Relaxed structures: Zn0.125Cd0.5625Mg0.3125S/Zn0.5625Cd0.375Mg0.0625S on Hg0.0625Mg0.9375S(001)

Each layer is strained to the substrate's lattice, and an alloy is one quasirandom cell.

Bulk Zn0.125Cd0.5625Mg0.3125S, strained in its (001) plane (9 Cd, 5 Mg, 16 S and 2 Zn atoms), relaxed in r2SCAN+rVV10:
32
Lattice="8.0087 0 0 0 8.0087 0 0 0 11.6509" pbc="T T T"
Cd 7.973 3.974 0.74
Cd 4.062 0.036 0.788
Zn 7.976 0.031 0.772
Cd 4.058 3.976 0.767
S 1.89 0.022 2.088
S 2.005 4.007 2.208
S 6.138 0.056 2.254
S 6.021 3.925 2.36
Mg 6.06 6.01 3.632
Cd 1.966 1.977 3.685
Zn 6.041 1.968 3.652
Cd 1.986 6.057 3.664
S 4.126 1.922 5.013
S 7.883 2 5.107
S 4.09 6.067 5.066
S 7.948 6.008 5.152
Mg 4.057 0.001 6.519
Mg 7.957 0.004 6.519
Cd 4.034 3.979 6.51
Mg 7.955 4 6.518
S 2.001 0.008 7.842
S 1.929 4.006 7.935
S 6.008 0.062 7.961
S 6.067 3.95 8.038
Cd 1.952 1.971 9.45
Cd 1.962 6.05 9.448
Mg 6.017 1.975 9.454
Cd 6.035 6.039 9.46
S 4.049 2.001 10.854
S 4.002 6.014 10.937
S 7.931 1.876 10.972
S 7.997 6.132 11.054

Bulk Zn0.5625Cd0.375Mg0.0625S, strained in its (001) plane (6 Cd, 1 Mg, 16 S and 9 Zn atoms), relaxed in r2SCAN+rVV10:
32
Lattice="8.0087 0 0 0 8.0087 0 0 0 10.8733" pbc="T T T"
Zn 0.013 4.055 0.731
Zn 3.984 4.058 0.725
Zn 0.015 7.934 0.738
Cd 3.991 7.929 0.732
S 1.998 4.022 2.013
S 6.004 4.09 1.953
S 6.13 7.944 2.092
S 1.88 7.998 2.14
Zn 1.969 2.042 3.339
Mg 6.059 2.057 3.316
Zn 1.966 5.971 3.33
Zn 6.04 5.973 3.32
S 4.004 6.001 4.491
S 3.956 2.004 4.579
S 8.005 5.884 4.618
S 0.063 2.131 4.723
Cd 0.005 7.968 6.049
Cd 3.995 4.043 6.081
Zn 0.018 4.056 6.064
Cd 3.99 7.966 6.064
S 6.135 4.12 7.448
S 1.879 4.129 7.466
S 1.996 7.896 7.599
S 6.005 7.895 7.586
Cd 1.949 2.049 8.897
Cd 6.051 2.047 8.896
Zn 1.965 5.972 8.904
Zn 6.046 5.967 8.9
S 3.999 5.871 10.115
S 0.009 5.996 10.244
S 4 2.113 10.343
S 8.005 1.991 10.476

A superlattice of the two layers (21 Cd, 8 Mg, 48 S and 19 Zn atoms), relaxed in r2SCAN:
96
Lattice="8.0087 0 0 0 8.0087 0 0 0 33.7863" pbc="T T T"
Cd 4.038 0.019 0.712
Zn 7.984 0.021 0.707
Cd 4.041 3.986 0.709
Cd 7.981 3.993 0.742
S 1.886 7.993 2.055
S 6.129 0.06 2.186
S 2.018 4.011 2.2
S 6 3.941 2.327
Cd 1.974 1.953 3.641
Zn 6.038 1.97 3.607
Mg 6.037 6.036 3.604
Cd 1.974 6.047 3.675
S 4.128 1.914 4.99
S 7.886 1.991 5.071
S 7.923 6.004 5.143
S 4.087 6.069 5.066
Mg 4.043 0.008 6.513
Mg 7.968 0.011 6.505
Cd 4.052 3.969 6.503
Mg 7.975 3.981 6.501
S 1.998 0.003 7.847
S 6.009 0.063 7.947
S 1.941 3.996 7.934
S 6.089 3.936 8.035
Cd 1.967 1.964 9.468
Mg 6.032 1.963 9.461
Cd 1.966 6.039 9.461
Cd 6.036 6.037 9.451
S 4.07 1.992 10.874
S 7.936 1.859 10.987
S 4.011 6.009 10.954
S 7.992 6.138 11.066
Cd 4.075 3.969 12.448
Cd 7.965 3.97 12.39
Cd 4.067 0.028 12.473
Zn 7.975 0.026 12.465
S 1.894 0.023 13.788
S 1.995 3.987 13.856
S 6.134 0.06 13.975
S 6.045 3.94 14.047
Cd 1.961 6.025 15.327
Cd 1.958 1.991 15.386
Zn 6.055 1.993 15.368
Mg 6.055 6.011 15.354
S 4.121 2.083 16.711
S 4.055 5.927 16.738
S 7.895 1.985 16.848
S 7.966 6.016 16.873
Zn 4.023 4.005 18.074
Zn 7.989 4.002 18.109
Zn 7.985 8 18.145
Cd 4.018 0.006 18.168
S 2.008 3.975 19.365
S 6.001 4.044 19.385
S 1.871 0.024 19.525
S 6.135 7.977 19.555
Zn 1.967 5.962 20.684
Zn 6.041 5.963 20.725
Zn 1.966 2.047 20.776
Mg 6.049 2.058 20.81
S 3.992 5.999 21.896
S 3.94 2.005 22.044
S 0.013 5.885 22.025
S 0.071 2.136 22.181
Zn 0.025 4.077 23.513
Cd 3.992 4.062 23.53
Cd 3.988 7.947 23.513
Cd 0.017 7.957 23.502
S 1.881 4.137 24.931
S 6.137 4.126 24.902
S 6.008 7.9 25.049
S 2.002 7.899 25.076
Cd 1.957 2.06 26.384
Cd 6.054 2.057 26.381
Zn 1.968 5.971 26.39
Zn 6.049 5.966 26.373
S 4.003 5.855 27.605
S 0.01 5.995 27.73
S 4.005 2.15 27.849
S 0.002 2.009 27.976
Zn 0.013 4.074 29.128
Zn 0.02 7.934 29.108
Cd 3.985 7.933 29.06
Zn 3.983 4.081 29.156
S 6.02 4.105 30.392
S 6.112 7.923 30.426
S 1.976 4.047 30.463
S 1.897 7.977 30.496
Zn 1.954 2.003 31.72
Mg 6.049 2.006 31.672
Zn 1.955 6.013 31.802
Zn 6.044 6.011 31.754
S 3.961 2.004 32.932
S 4.02 6.007 32.966
S 0.035 1.913 33.086
S 7.98 6.099 33.111
